Relaxed structures from a DFT study of an O vacancy holding one H in amorphous Ga-Zn oxide (Ga:Zn = 1:5)

They can include metastable forms and reference structures, such as a clean host or a free molecule. Learned potentials proposed many of the starting structures, and made any amorphous part.

A periodic cell (Ga12HO77Zn60, charge +1), relaxed in r2SCAN:
150
Lattice="12.428 0 0 0 12.428 0 0 0 12.428" pbc="T T T"
O 5.822 7.744 0.032
Zn 2.826 1.827 0.204
O 0.029 8.19 0.382
O 3.099 3.769 0.464
Zn 5.875 5.736 0.511
O 9.735 3.47 0.612
O 6.204 3.581 0.612
Zn 2.641 11.475 0.567
O 0.64 11.662 0.696
Zn 6.769 11.973 0.716
Zn 7.599 7.893 0.758
Zn 7.986 2.663 1.131
Zn 9.402 5.371 1.06
Zn 0.018 9.937 1.235
O 8.702 11.788 1.232
Ga 9.34 10.098 1.343
O 12.295 5.003 1.361
Zn 1.738 4.719 1.485
O 7.708 6.05 1.52
O 3.666 10.001 1.548
O 2.167 6.868 1.615
O 2.75 0.696 1.769
Zn 4.645 3.68 1.849
H 10.83 10.037 1.884
Zn 11.195 3.463 1.965
Zn 0.164 7.008 2.006
Zn 0.807 0.506 2.222
O 8.113 9.09 2.26
O 5.114 5.495 2.411
O 5.963 12.266 2.414
Zn 2.6 8.672 2.475
O 12.119 2.028 2.857
O 8.091 2.104 2.938
O 0.881 9.438 2.899
Zn 4.794 10.721 2.898
Zn 4.291 0.868 2.983
Zn 3.384 6.054 3.056
Zn 7.985 0.139 3.218
O 10.041 4.602 3.209
O 2.304 4.389 3.341
Zn 6.886 5.591 3.335
O 4.713 2.686 3.541
O 11.867 6.984 3.718
Ga 7.542 8.987 3.948
Zn 0.852 3.139 4.039
O 3.413 7.738 3.977
O 0.406 12.129 4.029
Zn 11.051 0.709 4.114
Zn 6.515 2.417 4.186
Zn 9.072 3.254 4.221
O 5.912 9.826 4.207
O 9.582 11.813 4.18
Ga 11.076 5.513 4.417
O 6.942 7.249 4.39
Ga 0.433 10.322 4.418
O 3.954 11.948 4.393
Zn 3.386 3.482 4.771
O 7.325 4.168 4.799
Zn 5.15 8.054 4.772
Zn 2.179 0.019 4.959
O 6.941 0.704 5.034
O 2.09 1.966 5.042
O 10.127 1.98 5.314
O 12.272 4.332 5.27
O 11.363 9.816 5.336
Zn 5.746 11.626 5.256
Zn 11.695 7.931 5.435
O 8.623 9.123 5.419
Zn 2.444 8.047 5.646
O 1.867 9.98 5.613
Ga 9.69 10.623 5.63
O 10.288 6.519 5.844
Zn 8.436 7.154 5.84
Zn 8.542 1.009 6.141
O 2.857 4.352 6.431
O 0.878 7.289 6.432
Zn 11.389 2.971 6.499
Zn 1.154 5.29 6.53
O 4.245 7.834 6.498
Zn 7.194 4.342 6.768
Zn 2.05 1.833 6.98
O 5.726 10.808 6.99
O 8.754 11.643 6.951
O 1.264 12.327 7.049
O 7.266 6.41 7.164
O 9.98 4.047 7.331
Ga 1.855 10.625 7.338
Zn 5.183 6.421 7.35
O 7.786 2.43 7.505
Zn 10.65 5.777 7.709
Zn 4.84 9.237 7.726
O 0.435 2.559 7.795
O 5.479 4.608 7.862
Zn 4.56 12.188 7.949
Zn 3.794 3.703 8.002
O 3.694 1.536 8.094
O 10.738 10.25 8.084
Zn 7.312 10.864 8.113
O 0.136 5.597 8.307
O 3.457 10.589 8.299
Zn 12.335 0.757 8.421
O 10.402 1.264 8.402
Ga 9.377 2.792 8.497
Zn 0.507 7.486 8.475
O 1.231 9.367 8.638
Zn 9.785 11.893 8.71
Zn 6.607 1.613 8.758
O 9.46 6.844 8.826
Ga 7.45 7.305 8.842
Zn 9.865 8.711 8.807
O 5.517 7.772 8.897
O 7.913 9.158 9.053
O 6.116 12.277 9.187
Zn 0.662 3.899 9.273
Ga 12.077 10.131 9.345
O 2.696 3.724 9.653
Zn 6.063 4.784 9.8
O 0.032 11.819 9.809
Zn 3.041 1.678 9.947
O 6.166 2.93 10.001
O 11.576 8.463 9.982
Zn 2.783 9.841 10.021
O 9.206 3.535 10.174
O 7.331 6.126 10.28
O 8.901 11.52 10.34
Zn 9.187 5.537 10.382
Zn 4.947 7.347 10.699
O 11.986 3.721 10.819
Zn 7.879 10.004 10.905
Zn 5.117 11.957 10.856
O 1.658 1.419 11.192
Ga 3.015 4.707 11.207
O 4.702 5.44 11.163
O 3.293 8.36 11.154
O 1.557 5.812 11.327
O 3.464 11.073 11.321
Ga 10.481 2.886 11.378
Zn 0.107 0.358 11.515
O 4.469 1.324 11.52
Ga 6.004 2.329 11.684
Zn 10.792 8.023 11.72
Zn 9.133 0.227 11.845
O 10.792 1.153 11.798
Zn 12.154 5.331 11.827
O 6.248 10.626 11.844
O 10.308 6.126 11.892
O 7.414 1.25 12.247
Zn 1.879 7.534 12.155
O 9.09 8.993 12.228
Zn 4.69 9.419 12.372

A periodic cell (Ga12HO77Zn60, charge +1), relaxed in HSE06:
150
Lattice="12.428 0 0 0 12.428 0 0 0 12.428" pbc="T T T"
O 5.825 7.752 0.028
Zn 2.826 1.827 0.197
O 0.029 8.195 0.386
O 3.1 3.768 0.464
Zn 5.876 5.747 0.514
O 9.736 3.466 0.606
O 6.204 3.578 0.618
Zn 2.637 11.467 0.575
O 0.637 11.655 0.699
Zn 6.783 11.975 0.73
Zn 7.6 7.895 0.758
Zn 7.988 2.655 1.129
Zn 9.406 5.368 1.052
O 8.717 11.783 1.212
Zn 0.007 9.937 1.252
Ga 9.336 10.095 1.342
O 12.299 4.995 1.363
Zn 1.746 4.728 1.485
O 7.715 6.052 1.515
O 2.165 6.87 1.621
O 3.663 9.995 1.559
O 2.752 0.696 1.762
Zn 4.648 3.685 1.852
H 10.815 10.017 1.914
Zn 11.194 3.46 1.962
Zn 0.162 7 2.001
Zn 0.814 0.499 2.226
O 8.109 9.093 2.258
O 5.114 5.498 2.408
O 5.964 12.261 2.423
Zn 2.589 8.674 2.49
O 12.123 2.025 2.851
O 8.089 2.105 2.937
O 0.873 9.439 2.913
Zn 4.793 10.724 2.905
Zn 4.284 0.863 2.991
Zn 3.386 6.063 3.053
Zn 7.981 0.146 3.233
O 10.046 4.593 3.212
O 2.311 4.394 3.34
Zn 6.885 5.597 3.331
O 4.716 2.681 3.536
O 11.851 6.978 3.706
Ga 7.539 8.979 3.94
Zn 0.855 3.138 4.033
O 3.414 7.739 3.981
O 0.406 12.123 4.031
Zn 11.049 0.708 4.108
Zn 6.515 2.413 4.186
Zn 9.067 3.252 4.22
O 5.919 9.824 4.204
O 9.582 11.808 4.173
Ga 11.075 5.51 4.413
O 6.939 7.249 4.388
Ga 0.424 10.324 4.426
O 3.95 11.945 4.398
Zn 3.379 3.47 4.763
O 7.322 4.162 4.801
Zn 5.148 8.065 4.772
Zn 2.172 0.012 4.979
O 6.943 0.704 5.04
O 2.087 1.959 5.032
O 10.126 1.975 5.31
O 12.269 4.33 5.262
O 11.357 9.812 5.335
Zn 5.747 11.622 5.255
Zn 11.694 7.923 5.418
O 8.625 9.12 5.399
O 1.853 9.982 5.623
Ga 9.684 10.618 5.616
Zn 2.451 8.057 5.652
O 10.286 6.514 5.834
Zn 8.436 7.16 5.837
Zn 8.546 1.003 6.151
O 2.845 4.322 6.436
O 0.882 7.286 6.422
Zn 11.383 2.974 6.496
Zn 1.15 5.284 6.526
O 4.252 7.835 6.497
Zn 7.19 4.338 6.769
O 8.76 11.63 6.943
Zn 2.049 1.858 6.972
O 5.724 10.814 6.994
O 1.285 12.327 7.044
O 7.274 6.417 7.168
O 9.979 4.043 7.331
Ga 1.855 10.624 7.343
Zn 5.204 6.436 7.364
O 7.79 2.422 7.517
Zn 10.646 5.774 7.697
Zn 4.841 9.238 7.723
O 0.434 2.56 7.795
O 5.481 4.614 7.865
Zn 3.801 3.706 8.005
Zn 4.549 12.185 7.959
O 3.689 1.543 8.092
O 10.743 10.245 8.084
Zn 7.311 10.876 8.117
O 0.136 5.602 8.301
O 3.452 10.581 8.3
Zn 12.34 0.756 8.411
O 10.405 1.262 8.377
Ga 9.384 2.787 8.492
Zn 0.518 7.489 8.459
O 1.228 9.372 8.639
Zn 9.8 11.89 8.698
Zn 6.606 1.623 8.778
O 9.465 6.846 8.819
Ga 7.456 7.306 8.846
Zn 9.858 8.72 8.826
O 5.523 7.776 8.902
O 7.909 9.155 9.059
O 6.099 12.287 9.184
Zn 0.661 3.904 9.271
Ga 12.076 10.129 9.339
O 2.701 3.734 9.66
Zn 6.059 4.79 9.806
O 0.02 11.815 9.801
Zn 3.045 1.696 9.951
O 6.186 2.94 10.02
O 11.57 8.475 9.985
Zn 2.788 9.848 10.028
O 9.223 3.532 10.162
O 7.337 6.126 10.273
O 8.864 11.538 10.306
Zn 9.191 5.537 10.372
Zn 4.94 7.349 10.703
O 11.985 3.718 10.818
Zn 7.877 10.014 10.908
Zn 5.123 11.961 10.868
O 1.659 1.413 11.19
Ga 3.019 4.706 11.213
O 4.699 5.444 11.166
O 3.289 8.364 11.157
O 1.563 5.804 11.343
O 3.468 11.075 11.329
Ga 10.483 2.885 11.373
Zn 0.108 0.35 11.511
O 4.474 1.334 11.516
Ga 6.005 2.333 11.693
Zn 10.797 8.021 11.724
Zn 9.128 0.224 11.825
O 10.786 1.152 11.774
Zn 12.155 5.318 11.833
O 10.309 6.126 11.889
O 6.248 10.635 11.857
O 7.409 1.249 12.249
Zn 1.878 7.528 12.158
O 9.093 9 12.227
Zn 4.687 9.425 12.38

A periodic cell (Ga12O78Zn60), relaxed in r2SCAN:
150
Lattice="12.428 0 0 0 12.428 0 0 0 12.428" pbc="T T T"
O 5.832 7.726 0.088
Zn 2.788 1.796 0.189
O 0.063 8.075 0.292
O 3.085 3.733 0.475
O 9.701 3.475 0.615
O 6.204 3.558 0.624
Zn 5.883 5.714 0.558
Zn 2.687 11.454 0.634
O 0.7 11.645 0.612
Zn 6.761 11.979 0.768
Zn 7.563 7.919 0.932
Zn 0.134 9.865 0.993
Zn 9.389 5.375 1.092
Zn 7.977 2.636 1.168
O 12.277 4.979 1.351
O 8.672 11.831 1.379
Zn 1.712 4.685 1.502
Ga 9.298 10.127 1.537
O 7.696 6.046 1.582
O 2.203 6.795 1.622
O 3.732 9.984 1.577
O 2.706 0.694 1.769
Zn 4.63 3.645 1.85
Zn 11.175 3.456 1.959
Zn 0.221 7.086 2.025
O 10.977 10.14 2.142
Zn 0.739 0.481 2.167
O 8.055 9.125 2.438
O 5.119 5.445 2.452
Zn 2.68 8.63 2.463
O 5.951 12.248 2.454
O 12.061 1.998 2.835
O 0.94 9.31 2.789
Zn 4.225 0.806 3.009
O 8.091 2.073 2.978
Zn 4.855 10.666 2.957
Zn 3.371 5.973 3.105
O 10.012 4.595 3.216
Zn 7.978 0.099 3.309
O 2.29 4.306 3.349
Zn 6.883 5.584 3.391
O 4.708 2.62 3.519
O 11.841 6.964 3.685
Ga 12.055 10.253 3.668
O 3.503 7.693 3.946
O 0.241 12.001 3.877
Zn 0.834 3.012 4.036
Zn 11.017 0.692 4.179
Zn 6.496 2.383 4.2
Zn 9.053 3.252 4.247
Ga 7.586 9.014 4.158
O 5.923 9.802 4.333
Ga 11.075 5.497 4.406
O 3.929 11.875 4.365
O 7.004 7.227 4.473
O 9.531 11.823 4.507
Zn 3.332 3.278 4.735
O 7.295 4.141 4.822
Zn 5.198 7.988 4.818
O 2.029 1.708 4.943
Zn 2.024 12.001 4.863
O 6.891 0.683 5.079
O 12.28 4.292 5.22
O 10.12 2.006 5.347
O 11.33 9.743 5.258
Zn 5.667 11.622 5.313
Zn 11.811 7.916 5.397
Zn 2.49 8.252 5.519
O 8.592 9.114 5.684
O 2.033 10.105 5.682
O 10.347 6.512 5.86
Zn 8.489 7.105 5.939
Ga 9.759 10.558 5.985
Zn 8.555 0.933 6.117
O 1.027 7.231 6.263
O 2.83 4.168 6.375
Zn 1.211 5.226 6.407
Zn 11.398 2.992 6.51
O 4.226 7.802 6.512
Zn 7.133 4.317 6.785
Zn 1.987 1.677 6.878
O 5.618 10.797 7.05
O 8.632 11.684 7.14
O 7.237 6.37 7.203
O 1.128 12.288 7.177
O 10.031 4.071 7.381
Zn 5.148 6.397 7.38
Ga 1.806 10.611 7.39
O 7.771 2.456 7.506
Zn 10.694 5.81 7.741
O 0.45 2.565 7.772
Zn 4.742 9.208 7.75
O 5.422 4.582 7.88
O 10.636 10.243 7.9
Zn 3.766 3.61 7.968
Zn 4.499 12.156 8.015
O 3.635 1.483 8.077
O 0.215 5.631 8.229
Zn 0.739 7.454 8.219
Zn 7.205 10.827 8.176
Zn 12.276 0.789 8.431
O 3.381 10.556 8.421
O 10.358 1.286 8.469
Ga 9.352 2.825 8.504
O 1.101 9.3 8.64
Zn 6.62 1.591 8.746
O 9.434 6.837 8.821
Zn 9.762 8.741 8.847
Zn 9.696 11.942 8.828
Ga 7.407 7.29 8.866
O 5.474 7.748 8.922
O 7.839 9.152 9.138
Zn 0.675 3.909 9.249
O 6.096 12.276 9.228
Ga 11.95 10.15 9.276
O 2.7 3.706 9.644
Zn 6.039 4.751 9.811
O 12.316 11.819 9.79
Zn 3.002 1.661 9.924
O 6.145 2.895 10.001
O 11.235 8.742 10.139
Zn 2.78 9.806 10.106
O 9.143 3.541 10.192
O 7.295 6.108 10.296
Zn 9.167 5.547 10.395
O 9.002 11.46 10.501
O 11.904 3.796 10.738
Zn 4.979 7.314 10.745
Zn 5.12 11.953 10.903
Zn 7.913 9.979 11.013
O 1.616 1.44 11.16
Ga 3.019 4.66 11.216
O 4.702 5.41 11.2
O 3.31 8.321 11.186
O 1.554 5.75 11.307
Ga 10.453 2.907 11.371
O 3.488 11.045 11.38
Zn 0.089 0.332 11.49
O 4.452 1.317 11.533
Ga 6.002 2.307 11.693
O 10.806 1.192 11.842
Zn 12.129 5.352 11.838
Zn 10.696 8.058 11.836
O 10.264 6.141 11.917
O 6.263 10.63 11.889
Zn 9.177 0.215 11.981
Zn 1.917 7.443 12.156
O 7.415 1.231 12.266
O 9.03 9.013 12.425
Zn 4.723 9.406 12.4

A periodic cell (Ga12HO77Zn60, net moment 1 μB), relaxed in r2SCAN:
150
Lattice="12.428 0 0 0 12.428 0 0 0 12.428" pbc="T T T"
Zn 2.91 1.645 0.067
Zn 4.753 9.343 0.143
O 5.789 7.665 0.211
O 3.177 3.588 0.369
O 0.186 8.124 0.43
O 9.796 3.471 0.623
Zn 5.858 5.639 0.583
O 0.567 11.578 0.622
O 6.241 3.582 0.692
Zn 2.641 11.455 0.668
Zn 6.53 12.164 0.728
Zn 7.548 7.796 0.994
O 8.763 11.681 1.081
Zn 8.04 2.762 1.184
H 10.863 9.646 1.188
Ga 9.321 9.976 1.233
O 0.014 4.925 1.33
Zn 9.459 5.389 1.258
Zn 1.897 4.638 1.375
Zn 0.174 9.847 1.373
O 7.698 5.958 1.612
O 3.782 10.11 1.647
O 2.3 6.883 1.657
O 2.522 0.734 1.754
Zn 4.669 3.529 1.94
Zn 0.295 6.827 1.938
Zn 11.202 3.564 1.996
Zn 0.617 0.522 2.079
O 8.326 9.023 2.434
O 5.134 5.362 2.481
Zn 2.733 8.691 2.485
O 6.336 12.292 2.627
Zn 8.354 0.106 2.843
O 12.198 2.169 2.79
O 8.113 2.092 2.978
Zn 4.913 10.99 3.038
Zn 3.471 6.082 3.087
O 1.062 9.517 3.107
O 2.44 4.393 3.249
O 10.032 4.657 3.214
Zn 6.881 5.524 3.418
Zn 3.304 1.038 3.533
O 11.738 7.078 3.496
O 4.691 2.495 3.599
Ga 11.141 10.899 3.731
O 0.15 12.126 3.85
Zn 6.37 1.582 3.866
Zn 0.937 3.299 3.96
O 3.582 7.777 3.981
Ga 7.734 8.986 4.118
O 9.748 12.109 4.12
Zn 11.206 1.166 4.157
Zn 8.905 3.335 4.323
O 6.085 9.876 4.287
Zn 1.81 11.033 4.284
O 3.61 11.732 4.257
Ga 11.024 5.686 4.429
O 7.005 7.268 4.38
Zn 0.092 8.443 4.623
O 2.155 2.03 4.843
Zn 3.505 3.579 4.779
Zn 5.29 8.088 4.796
O 7.422 4.402 4.93
O 12.28 4.436 5.153
O 11.319 9.87 5.229
O 7.103 0.609 5.381
O 10.118 2.118 5.394
Zn 6.338 11.348 5.5
Zn 2.702 8.13 5.709
O 8.568 9.016 5.747
O 10.19 6.476 5.847
O 1.897 9.887 5.848
Zn 8.347 6.909 5.855
Zn 8.956 0.556 5.955
O 0.994 7.307 5.991
O 2.95 4.557 6.321
Zn 1.189 5.363 6.365
Zn 11.415 3.166 6.489
O 4.431 7.907 6.549
Ga 9.992 9.899 6.491
Zn 1.965 1.505 6.64
Zn 7.037 4.329 6.816
O 7.203 6.375 7.293
O 5.951 10.815 7.275
O 9.204 11.428 7.261
O 1.147 12.319 7.385
O 10.119 4.127 7.503
Zn 5.133 6.404 7.46
Ga 1.891 10.671 7.451
O 0.531 2.635 7.654
Zn 10.59 5.942 7.699
Zn 0.292 7.782 7.74
O 7.623 2.691 7.759
O 3.561 1.524 7.943
Zn 3.657 3.676 7.896
Zn 4.977 9.25 7.875
O 11.051 9.159 7.891
O 5.347 4.59 7.974
Zn 4.575 12.207 7.994
O 0.156 5.829 8.101
Zn 12.217 0.938 8.338
O 10.321 1.431 8.414
O 3.514 10.575 8.371
Ga 9.276 2.94 8.543
Zn 7.434 11.034 8.537
O 1.195 9.385 8.767
Zn 6.448 1.775 8.864
O 9.438 6.74 9.05
Ga 7.417 7.216 8.959
O 5.487 7.733 9.024
Zn 0.546 4.112 9.083
Zn 9.901 12.141 9.071
O 7.867 9.065 9.231
Ga 12.002 10.06 9.34
O 5.963 0.019 9.355
Zn 9.751 8.596 9.379
Zn 2.536 1.694 9.559
O 2.545 3.754 9.556
O 11.856 11.842 9.627
Zn 5.968 4.691 9.888
Zn 2.795 9.819 10.096
O 5.602 2.849 10.192
O 8.562 11.513 10.237
O 9.063 3.513 10.298
O 7.243 6.02 10.392
Zn 9.126 5.495 10.577
O 11.077 9.207 10.607
O 11.885 3.786 10.657
Zn 4.973 7.314 10.826
Zn 4.927 11.947 10.917
O 1.609 1.321 11.092
Zn 7.692 9.905 11.059
Ga 3.018 4.591 11.156
O 4.638 5.436 11.233
O 3.381 8.431 11.287
O 3.19 11.248 11.274
Zn 0.046 0.215 11.426
Ga 10.457 2.878 11.357
O 1.601 5.722 11.462
O 10.74 1.104 11.651
Zn 9.049 0.207 11.784
Ga 5.975 2.267 11.847
Zn 12.16 5.278 11.821
O 6.123 10.652 11.948
Zn 10.794 8.011 12.042
O 10.334 6.127 12.053
Zn 1.987 7.478 12.179
O 4.779 0.954 12.309
O 7.52 1.319 12.3
O 8.811 8.815 12.261

A periodic cell (Ga12HO77Zn60, net moment 1 μB), relaxed in HSE06:
150
Lattice="12.428 0 0 0 12.428 0 0 0 12.428" pbc="T T T"
Zn 2.909 1.652 0.067
Zn 4.748 9.353 0.134
O 5.787 7.673 0.207
O 3.175 3.593 0.362
O 0.195 8.129 0.43
O 9.798 3.473 0.619
Zn 5.865 5.647 0.587
O 0.559 11.574 0.62
O 6.247 3.581 0.701
Zn 2.637 11.453 0.671
Zn 6.523 12.175 0.731
Zn 7.541 7.808 0.993
O 8.809 11.678 1.089
Zn 8.045 2.758 1.187
H 10.846 9.533 1.229
Ga 9.327 9.968 1.249
O 0.017 4.927 1.333
Zn 9.461 5.393 1.254
Zn 1.906 4.662 1.367
Zn 0.16 9.851 1.381
O 7.705 5.97 1.61
O 3.78 10.103 1.648
O 2.513 0.735 1.745
O 2.299 6.88 1.657
Zn 4.675 3.533 1.947
Zn 0.292 6.832 1.934
Zn 11.204 3.566 1.99
Zn 0.614 0.517 2.079
O 8.306 9.037 2.439
O 5.137 5.365 2.478
Zn 2.731 8.689 2.491
O 6.344 12.277 2.629
Zn 8.363 0.104 2.836
O 12.193 2.17 2.787
O 8.114 2.086 2.978
Zn 4.91 10.982 3.044
Zn 3.476 6.086 3.079
O 1.06 9.509 3.109
O 2.448 4.393 3.241
O 10.034 4.654 3.209
Zn 6.883 5.535 3.418
Zn 3.297 1.039 3.527
O 11.734 7.069 3.494
O 4.694 2.484 3.596
Ga 11.137 10.901 3.733
O 0.144 12.123 3.845
Zn 6.372 1.565 3.863
Zn 0.941 3.301 3.948
O 3.587 7.775 3.98
Zn 11.196 1.164 4.141
Ga 7.728 8.983 4.119
O 9.75 12.11 4.125
O 3.599 11.732 4.243
Zn 8.901 3.335 4.319
O 6.091 9.879 4.298
Zn 1.801 11.026 4.291
Ga 11.021 5.68 4.423
O 7 7.273 4.386
Zn 0.077 8.438 4.617
O 2.148 2.029 4.84
Zn 3.495 3.567 4.771
Zn 5.287 8.101 4.804
O 7.419 4.403 4.928
O 12.281 4.438 5.144
O 11.315 9.874 5.228
O 7.104 0.605 5.386
O 10.126 2.122 5.388
Zn 6.347 11.343 5.518
Zn 2.704 8.139 5.7
O 8.58 9.014 5.733
O 10.176 6.451 5.838
Zn 8.96 0.558 5.949
Zn 8.341 6.917 5.859
O 1.908 9.894 5.859
O 0.998 7.316 5.989
O 2.942 4.551 6.312
Zn 1.186 5.372 6.354
Zn 11.42 3.17 6.483
Ga 9.993 9.899 6.488
Zn 1.962 1.508 6.642
O 4.428 7.908 6.551
Zn 7.032 4.329 6.815
O 7.205 6.38 7.301
O 5.945 10.81 7.285
O 9.201 11.418 7.257
O 1.142 12.315 7.378
O 10.155 4.116 7.533
Zn 5.147 6.418 7.474
Ga 1.886 10.675 7.457
O 0.531 2.627 7.662
Zn 10.589 5.938 7.691
Zn 0.32 7.785 7.745
O 7.628 2.704 7.771
O 3.558 1.529 7.936
Zn 3.652 3.689 7.891
Zn 4.964 9.249 7.874
O 11.046 9.161 7.887
O 5.344 4.595 7.971
Zn 4.568 12.204 8.003
O 0.159 5.839 8.097
Zn 12.201 0.926 8.318
O 10.307 1.417 8.393
O 3.503 10.576 8.375
Ga 9.283 2.933 8.542
Zn 7.435 11.027 8.537
O 1.188 9.392 8.769
Zn 6.448 1.788 8.876
O 9.433 6.735 9.041
Ga 7.417 7.218 8.967
O 5.49 7.738 9.03
Zn 0.534 4.118 9.08
Zn 9.901 12.131 9.065
O 7.868 9.062 9.24
O 5.955 0.028 9.348
Ga 11.992 10.051 9.335
Zn 9.751 8.584 9.366
Zn 2.526 1.725 9.548
O 2.546 3.768 9.556
O 11.85 11.828 9.619
Zn 5.96 4.697 9.885
Zn 2.793 9.826 10.102
O 5.621 2.856 10.21
O 8.558 11.524 10.235
O 9.078 3.51 10.292
O 7.246 6.02 10.388
Zn 9.128 5.495 10.569
O 11.079 9.186 10.594
O 11.889 3.785 10.665
Zn 4.963 7.313 10.829
Zn 4.94 11.955 10.928
O 1.621 1.305 11.084
Zn 7.703 9.916 11.065
Ga 3.018 4.593 11.156
O 4.635 5.436 11.23
O 3.375 8.43 11.283
O 3.209 11.239 11.287
Zn 0.046 0.217 11.42
Ga 10.46 2.881 11.356
O 1.604 5.717 11.469
O 10.74 1.11 11.635
Zn 9.054 0.205 11.792
Zn 12.158 5.275 11.828
Ga 5.982 2.273 11.86
O 6.129 10.66 11.956
O 10.335 6.133 12.051
Zn 10.795 8.02 12.054
Zn 1.983 7.473 12.176
O 4.785 0.965 12.312
O 7.521 1.316 12.31
O 8.809 8.829 12.27

A periodic cell (Ga12HO77Zn60, charge -1), relaxed in r2SCAN:
150
Lattice="12.428 0 0 0 12.428 0 0 0 12.428" pbc="T T T"
Zn 2.894 1.658 0.054
O 5.846 7.687 0.212
Zn 4.776 9.348 0.151
H 10.919 10.164 0.285
O 3.162 3.607 0.373
O 0.136 8.112 0.484
O 9.792 3.456 0.639
Zn 5.906 5.672 0.6
O 0.629 11.594 0.62
O 6.253 3.589 0.694
Zn 2.65 11.453 0.676
Zn 6.628 12.087 0.76
Zn 7.606 7.88 1.044
O 8.736 11.682 1.115
Zn 8.04 2.736 1.197
Zn 9.446 5.383 1.246
O 0.006 4.915 1.336
Zn 12.385 9.899 1.342
Zn 1.892 4.655 1.392
Ga 9.644 10.089 1.428
O 7.71 5.998 1.635
O 2.294 6.865 1.646
O 3.789 10.104 1.644
O 2.515 0.772 1.749
Zn 4.676 3.538 1.932
Zn 11.198 3.555 2.014
Zn 0.283 6.826 1.962
Zn 0.614 0.525 2.08
O 8.331 9.108 2.434
O 5.141 5.368 2.487
Zn 2.687 8.704 2.459
O 6.298 12.297 2.643
O 12.176 2.157 2.825
Zn 8.33 0.097 2.87
O 8.086 2.088 2.999
O 1.012 9.488 3.048
Zn 3.476 6.097 3.077
Zn 4.878 10.996 3.069
O 10.017 4.638 3.227
O 2.422 4.412 3.272
Zn 6.894 5.536 3.432
Zn 3.283 1.041 3.531
O 11.721 7.054 3.516
Ga 10.951 10.786 3.541
O 4.67 2.501 3.596
O 0.018 12.038 3.743
Zn 6.342 1.571 3.878
Zn 0.919 3.292 3.961
O 3.576 7.8 3.961
Ga 7.732 9.008 4.102
Zn 11.182 1.072 4.175
Zn 1.693 11.014 4.224
O 3.505 11.714 4.22
O 9.669 12.083 4.182
Zn 8.901 3.319 4.338
O 6.07 9.891 4.315
Ga 11.005 5.668 4.441
O 6.996 7.286 4.384
Zn 0.056 8.464 4.604
Zn 3.49 3.583 4.778
Zn 5.278 8.101 4.798
O 2.139 2.03 4.857
O 7.414 4.394 4.939
O 11.268 9.889 5.131
O 12.275 4.431 5.167
O 7.046 0.633 5.434
O 10.127 2.1 5.398
Zn 6.385 11.328 5.546
Zn 2.679 8.157 5.677
O 8.544 9.045 5.751
O 1.866 9.908 5.823
Zn 8.926 0.548 5.943
O 10.159 6.455 5.853
Zn 8.334 6.958 5.874
O 0.98 7.319 5.978
O 2.949 4.559 6.327
Zn 1.19 5.376 6.352
Ga 9.998 9.948 6.435
Zn 11.439 3.127 6.484
O 4.402 7.912 6.549
Zn 1.968 1.503 6.657
Zn 7.038 4.343 6.826
O 7.175 6.395 7.289
O 5.989 10.791 7.32
O 9.198 11.443 7.267
Ga 1.901 10.677 7.432
O 1.151 12.325 7.421
O 10.171 4.092 7.522
Zn 5.117 6.412 7.463
O 0.543 2.619 7.679
Zn 10.606 5.916 7.687
Zn 0.307 7.78 7.747
O 7.646 2.708 7.772
O 11.055 9.199 7.821
O 3.581 1.527 7.947
Zn 3.657 3.682 7.904
Zn 4.971 9.245 7.875
O 5.345 4.598 7.984
Zn 4.606 12.209 8.024
O 0.167 5.825 8.091
Zn 12.23 0.92 8.394
O 3.525 10.59 8.356
O 10.349 1.421 8.491
Ga 9.301 2.931 8.563
Zn 7.438 10.993 8.626
O 1.23 9.387 8.729
Zn 6.48 1.778 8.877
O 9.398 6.676 9.002
Ga 7.408 7.208 8.975
O 5.483 7.739 9.036
Zn 0.544 4.114 9.091
Zn 9.903 12.11 9.065
Zn 9.787 8.526 9.285
O 7.911 9.035 9.305
Ga 12.016 10.006 9.325
O 5.998 0.022 9.376
Zn 2.551 1.701 9.558
O 2.553 3.764 9.568
O 11.839 11.768 9.672
Zn 5.956 4.691 9.906
Zn 2.811 9.824 10.093
O 5.626 2.846 10.201
O 9.073 3.504 10.314
O 8.607 11.482 10.281
O 7.237 6.012 10.407
O 11.304 8.778 10.403
Zn 9.126 5.49 10.582
O 11.896 3.787 10.673
Zn 4.974 7.327 10.848
Zn 4.974 11.946 10.958
O 1.601 1.313 11.07
Ga 3.005 4.621 11.168
O 4.635 5.449 11.245
Zn 7.831 9.871 11.183
O 3.37 8.429 11.302
O 3.231 11.239 11.279
Zn 0.055 0.186 11.448
Ga 10.471 2.874 11.373
O 1.583 5.752 11.441
O 10.765 1.105 11.679
Zn 9.088 0.186 11.834
Zn 12.148 5.304 11.825
Ga 5.982 2.255 11.862
O 6.172 10.631 11.948
O 10.321 6.106 12.05
Zn 10.766 8.037 12.065
Zn 1.929 7.513 12.181
O 4.754 0.976 12.297
O 7.523 1.303 12.307
O 8.952 8.835 12.394
